Relaxed structures from a DFT study of the extrinsic stacking fault on (1 1 1) with displacement vector 1/6[1 1 -2] on each of two planes in fcc Ir

They can include metastable forms and reference structures, such as a clean host or a free molecule. Learned potentials proposed many of the starting structures, and made any amorphous part.

The faulted cell (Ir20), relaxed in r2SCAN:
20
Lattice="2.7188 0 -0.0003 1.3594 2.3546 -0.0003 -0.0049 -0.0033 44.4115" pbc="T T T"
Ir 0 0 0
Ir 1.359 0.785 2.22
Ir 2.718 1.569 4.443
Ir 1.359 2.354 6.651
Ir 1.357 0.783 8.886
Ir 4.074 2.352 11.103
Ir 2.714 1.567 13.32
Ir 4.072 2.35 15.554
Ir 1.354 0.781 17.763
Ir 2.714 1.566 19.986
Ir 4.073 2.351 22.205
Ir 1.354 0.782 24.426
Ir 2.714 1.567 26.649
Ir 2.715 -0.002 28.857
Ir 1.354 0.781 31.091
Ir 4.072 2.351 33.308
Ir 2.712 1.565 35.526
Ir 4.069 2.349 37.76
Ir 1.35 0.779 39.968
Ir 2.71 1.563 42.191
